Relaxed crystal structures

Al3H4F5 (C2/c), relaxed in r2SCAN:
{"group": "C2/c", "cell": {"a": 8.351, "b": 4.691, "c": 12.184, "beta": 87.19}, "sites": [["Al", "4a", 0, 0, 0], ["Al", "8f", 0.34, 0.0009, 0.1623], ["F", "8f", 0.1733, 0.9168, 0.0781], ["H", "8f", 0.8799, 0.7968, 0.0856], ["H", "8f", 0.965, 0.2993, 0.0794], ["F", "4e", 0, 0.5981, 0.25], ["F", "8f", 0.2998, 0.6963, 0.2484]]}

Na3CuAl4O8 (P1), relaxed in r2SCAN:
{"group": "P1", "cell": {"a": 5.369, "b": 6.835, "c": 5.173, "alpha": 89.99, "beta": 89.6, "gamma": 90.33}, "sites": [["Al", "1a", 0.062, 0.126, 0], ["Al", "1a", 0.9302, 0.8765, 0.5063], ["Al", "1a", 0.5547, 0.3722, 0.0025], ["Al", "1a", 0.423, 0.6253, 0.5078], ["Cu", "1a", 0.4357, 0.1168, 0.4881], ["Na", "1a", 0.5563, 0.8876, 0.9872], ["Na", "1a", 0.9195, 0.3645, 0.4907], ["Na", "1a", 0.0612, 0.6237, 0.9911], ["O", "1a", 0.3689, 0.1757, 0.8945], ["O", "1a", 0.6083, 0.8375, 0.4297], ["O", "1a", 0.8722, 0.3295, 0.9445], ["O", "1a", 0.1065, 0.6654, 0.4379], ["O", "1a", 0.0587, 0.0745, 0.3337], ["O", "1a", 0.9519, 0.9195, 0.8389], ["O", "1a", 0.5127, 0.4094, 0.3401], ["O", "1a", 0.4634, 0.585, 0.8403]]}

Na7SrAl8O15N (P1), relaxed in r2SCAN:
{"group": "P1", "cell": {"a": 7.538, "b": 7.121, "c": 7.539, "alpha": 90.32, "beta": 92.56, "gamma": 89.55}, "sites": [["Al", "1a", 0.031, 0.126, 0.969], ["Al", "1a", 0.5376, 0.1304, 0.4736], ["Al", "1a", 0.726, 0.8716, 0.7756], ["Al", "1a", 0.2287, 0.8769, 0.2876], ["Al", "1a", 0.2789, 0.3768, 0.7181], ["Al", "1a", 0.7919, 0.3724, 0.2213], ["Al", "1a", 0.4795, 0.6249, 0.0316], ["Al", "1a", 0.9781, 0.63, 0.5293], ["Sr", "1a", 0.4798, 0.118, 0.0162], ["Na", "1a", 0.9434, 0.1295, 0.5152], ["Na", "1a", 0.7965, 0.871, 0.2182], ["Na", "1a", 0.2699, 0.8735, 0.6968], ["Na", "1a", 0.7158, 0.3953, 0.7683], ["Na", "1a", 0.217, 0.3786, 0.2779], ["Na", "1a", 0.5313, 0.6211, 0.4473], ["Na", "1a", 0.0333, 0.624, 0.9671], ["N", "1a", 0.6683, 0.169, 0.2827], ["O", "1a", 0.1634, 0.1727, 0.784], ["O", "1a", 0.5336, 0.8105, 0.8906], ["O", "1a", 0.0414, 0.8302, 0.4109], ["O", "1a", 0.9104, 0.3302, 0.0215], ["O", "1a", 0.4012, 0.3295, 0.5301], ["O", "1a", 0.2919, 0.681, 0.1564], ["O", "1a", 0.7808, 0.682, 0.6385], ["O", "1a", 0.1862, 0.0741, 0.1484], ["O", "1a", 0.6706, 0.0873, 0.6746], ["O", "1a", 0.9032, 0.9217, 0.9301], ["O", "1a", 0.4045, 0.9261, 0.4395], ["O", "1a", 0.4327, 0.427, 0.8981], ["O", "1a", 0.9515, 0.4336, 0.3925], ["O", "1a", 0.664, 0.5808, 0.1753], ["O", "1a", 0.1462, 0.5781, 0.6913]]}

K7SrAl8O15N (P-1), relaxed in r2SCAN:
{"group": "P-1", "cell": {"a": 5.46, "b": 10.795, "c": 15.435, "alpha": 90.04, "beta": 89.51, "gamma": 90.53}, "sites": [["K", "2i", 0.7506, 0.0083, 0.0614], ["K", "2i", 0.7395, 0.9946, 0.563], ["K", "2i", 0.2377, 0.5003, 0.4388], ["K", "2i", 0.2448, 0.4752, 0.9429], ["Sr", "2i", 0.7755, 0.2821, 0.1857], ["K", "2i", 0.7136, 0.7373, 0.6797], ["K", "2i", 0.2118, 0.7484, 0.3157], ["K", "2i", 0.3009, 0.2435, 0.8127], ["Al", "2i", 0.2647, 0.0048, 0.1881], ["Al", "2i", 0.2469, 0.9872, 0.6922], ["Al", "2i", 0.7376, 0.5095, 0.3117], ["Al", "2i", 0.759, 0.4999, 0.8104], ["Al", "2i", 0.2849, 0.2576, 0.0666], ["Al", "2i", 0.2345, 0.737, 0.5652], ["Al", "2i", 0.7325, 0.7709, 0.4369], ["Al", "2i", 0.7894, 0.2419, 0.9398], ["O", "2i", 0.5777, 0.2907, 0.0213], ["O", "2i", 0.9447, 0.7299, 0.5171], ["O", "2i", 0.4484, 0.7937, 0.4889], ["O", "2i", 0.0726, 0.2057, 0.9893], ["O", "2i", 0.137, 0.3873, 0.1113], ["O", "2i", 0.3223, 0.5885, 0.597], ["O", "2i", 0.8315, 0.9148, 0.3934], ["O", "2i", 0.6779, 0.102, 0.8957], ["O", "2i", 0.4532, 0.9718, 0.2765], ["O", "2i", 0.0468, 0.0002, 0.7819], ["N", "2i", 0.555, 0.4733, 0.2175], ["O", "2i", 0.9546, 0.5236, 0.7189], ["O", "2i", 0.3499, 0.1544, 0.1513], ["O", "2i", 0.2292, 0.8289, 0.6613], ["O", "2i", 0.7163, 0.6639, 0.352], ["O", "2i", 0.8298, 0.3528, 0.8583]]}

KAlOS (Cmce), relaxed in r2SCAN:
{"group": "Cmce", "cell": {"a": 5.862, "b": 13.806, "c": 8.516}, "sites": [["K", "8f", 0, 0.1608, 0.5116], ["Al", "8f", 0, 0.0488, 0.1553], ["S", "8f", 0, 0.1124, 0.9071], ["O", "8e", 0.25, 0.0832, 0.25]]}

NaAlO2 (Cm), relaxed in r2SCAN:
{"group": "Cm", "cell": {"a": 5.378, "b": 31.078, "c": 5.293, "beta": 89.85}, "sites": [["Al", "2a", 0.06, 0, 0], ["Na", "2a", 0.4392, 0, 0.4533], ["O", "2a", 0.4056, 0, 0.9075], ["O", "2a", 0.0602, 0, 0.3199], ["Al", "4b", 0.5756, 0.0518, -0.0388], ["Na", "4b", 0.9259, 0.0593, 0.4649], ["O", "4b", 0.8912, 0.045, 0.8846], ["O", "4b", 0.5383, 0.0659, 0.2773], ["Al", "4b", 0.4371, 0.1095, 0.4589], ["Na", "4b", 0.0771, 0.1097, 0.9586], ["O", "4b", 0.1274, 0.1227, 0.3884], ["O", "4b", 0.4585, 0.0944, 0.7793], ["Al", "4b", 0.939, 0.1668, 0.4689], ["Na", "4b", 0.5696, 0.1645, 0.9486], ["O", "4b", 0.6246, 0.1552, 0.4027], ["O", "4b", 0.9687, 0.1768, 0.7966], ["Al", "4b", 0.0635, 0.2225, -0.031], ["Na", "4b", 0.4294, 0.2211, 0.4537], ["O", "4b", 0.3804, 0.2319, 0.8965], ["O", "4b", 0.0303, 0.2124, 0.2959]]}

NaAlO2 (Cm), relaxed in r2SCAN:
{"group": "Cm", "cell": {"a": 5.505, "b": 37.942, "c": 5.181, "beta": 89.68}, "sites": [["Al", "2a", 0.57, 0, 0.99], ["Na", "2a", 0.9309, 0, 0.4452], ["O", "2a", 0.8767, 0, 0.9758], ["O", "2a", 0.4841, 0, 0.3432], ["Al", "4b", 0.4233, 0.0428, 0.5029], ["Na", "4b", 0.0707, 0.0482, 0.981], ["O", "4b", 0.1265, 0.0545, 0.4234], ["O", "4b", 0.4453, 0.0372, 0.8367], ["Al", "4b", 0.9256, 0.0894, 0.4884], ["Na", "4b", 0.5647, 0.0907, 0.9781], ["O", "4b", 0.6247, 0.0768, 0.4096], ["O", "4b", 0.9427, 0.1002, 0.816], ["Al", "4b", 0.0443, 0.1369, -0.0127], ["Na", "4b", 0.4093, 0.1334, 0.4703], ["O", "4b", 0.3569, 0.1444, 0.9182], ["O", "4b", 0.0125, 0.1274, 0.3181], ["Al", "4b", 0.5441, 0.1812, -0.0092], ["Na", "4b", 0.9079, 0.1824, 0.4712], ["O", "4b", 0.8561, 0.1736, 0.9205], ["O", "4b", 0.5138, 0.1892, 0.3246], ["Al", "4b", 0.4202, 0.2272, 0.4912], ["Na", "4b", 0.0565, 0.2269, 0.974], ["O", "4b", 0.1118, 0.2365, 0.4193], ["O", "4b", 0.4458, 0.2188, 0.8241]]}

Na10LiAl11O22 (Cm), relaxed in r2SCAN:
{"group": "Cm", "cell": {"a": 5.472, "b": 37.728, "c": 5.22, "beta": 90.39}, "sites": [["Al", "2a", 0.57, 0, 0.99], ["Li", "2a", 0.9893, 0, 0.3493], ["O", "2a", 0.877, 0, 1.0215], ["O", "2a", 0.4628, 0, 0.3294], ["Al", "4b", 0.4149, 0.0421, 0.4939], ["Na", "4b", 0.0681, 0.0477, 0.9546], ["O", "4b", 0.1065, 0.051, 0.4213], ["O", "4b", 0.4507, 0.037, 0.8252], ["Al", "4b", 0.9134, 0.0877, 0.473], ["Na", "4b", 0.5611, 0.0908, 0.9672], ["O", "4b", 0.6056, 0.0772, 0.396], ["O", "4b", 0.936, 0.0997, 0.7962], ["Al", "4b", 0.0383, 0.1361, 0.9732], ["Na", "4b", 0.4021, 0.1332, 0.4604], ["O", "4b", 0.3503, 0.1442, 0.9046], ["O", "4b", 0.0076, 0.1252, 0.2993], ["Al", "4b", 0.5378, 0.1811, 0.9789], ["Na", "4b", 0.9033, 0.1811, 0.4592], ["O", "4b", 0.8501, 0.1732, 0.9103], ["O", "4b", 0.507, 0.1892, 0.3103], ["Al", "4b", 0.413, 0.2272, 0.4783], ["Na", "4b", 0.0504, 0.2268, 0.9618], ["O", "4b", 0.1017, 0.236, 0.4061], ["O", "4b", 0.4405, 0.2188, 0.8093]]}

NaAlO2 (Cm), relaxed in r2SCAN:
{"group": "Cm", "cell": {"a": 5.574, "b": 23.944, "c": 5.164, "beta": 89.55}, "sites": [["Al", "2a", 0.57, 0, 0.99], ["Na", "2a", 0.9297, 0, 0.4478], ["O", "2a", 0.8731, 0, 0.9737], ["O", "2a", 0.4839, 0, 0.343], ["Al", "4b", 0.4237, 0.0678, 0.5028], ["Na", "4b", 0.0733, 0.0754, 0.9809], ["O", "4b", 0.1301, 0.0866, 0.4235], ["O", "4b", 0.4439, 0.0586, 0.8376], ["Al", "4b", 0.9259, 0.141, 0.4893], ["Na", "4b", 0.5685, 0.1425, 0.9783], ["O", "4b", 0.6285, 0.1207, 0.4109], ["O", "4b", 0.9418, 0.1575, 0.8189], ["Al", "4b", 0.0446, 0.2157, 0.9882], ["Na", "4b", 0.4054, 0.2101, 0.4687], ["O", "4b", 0.3558, 0.2262, 0.9204], ["O", "4b", 0.011, 0.2019, 0.3212]]}

KNa10Al11O22 (Cm), relaxed in r2SCAN:
{"group": "Cm", "cell": {"a": 5.553, "b": 37.974, "c": 5.206, "beta": 89.32}, "sites": [["Al", "2a", 0.57, 0, 0.99], ["K", "2a", 0.9466, 0, 0.4814], ["O", "2a", 0.8751, 0, 0.9847], ["O", "2a", 0.4721, 0, 0.3371], ["Al", "4b", 0.4407, 0.0437, 0.4975], ["Na", "4b", 0.0765, 0.0487, 0.988], ["O", "4b", 0.1628, 0.0602, 0.4105], ["O", "4b", 0.4496, 0.0369, 0.8298], ["Al", "4b", 0.9432, 0.0916, 0.4869], ["Na", "4b", 0.5736, 0.0905, 0.9791], ["O", "4b", 0.6564, 0.0753, 0.405], ["O", "4b", 0.9508, 0.101, 0.8164], ["Al", "4b", 0.0503, 0.138, 0.9856], ["Na", "4b", 0.414, 0.1337, 0.466], ["O", "4b", 0.3628, 0.1446, 0.9167], ["O", "4b", 0.0145, 0.1301, 0.3172], ["Al", "4b", 0.5504, 0.1814, 0.9866], ["Na", "4b", 0.9088, 0.1839, 0.4697], ["O", "4b", 0.8609, 0.1743, 0.9144], ["O", "4b", 0.5193, 0.1894, 0.319], ["Al", "4b", 0.4267, 0.2272, 0.4876], ["Na", "4b", 0.0657, 0.2273, 0.9715], ["O", "4b", 0.1219, 0.237, 0.416], ["O", "4b", 0.4509, 0.2187, 0.819]]}
